Relaxed crystal structures

Rb3SeF (Pm-3m), relaxed in r2SCAN+rVV10:
{"group": "Pm-3m", "cell": {"a": 5.325}, "sites": [["Rb", "3c", 0, 0.5, 0.5], ["Se", "1a", 0, 0, 0], ["F", "1b", 0.5, 0.5, 0.5]]}

K2TeS4 (P1), relaxed in r2SCAN+rVV10:
{"group": "P1", "cell": {"a": 7.91, "b": 6.757, "c": 4.974, "alpha": 92.15, "beta": 86.88, "gamma": 126.22}, "sites": [["K", "1a", 0.39, 0.553, 0.3], ["K", "1a", 0.8405, 0.4354, 0.3022], ["Te", "1a", -0.0423, -0.0246, -0.0166], ["S", "1a", 0.0436, 0.3325, 0.7853], ["S", "1a", 0.6809, 0.6242, 0.776], ["S", "1a", 0.2601, -0.0468, 0.9202], ["S", "1a", 0.3362, 0.0039, 0.3194]]}
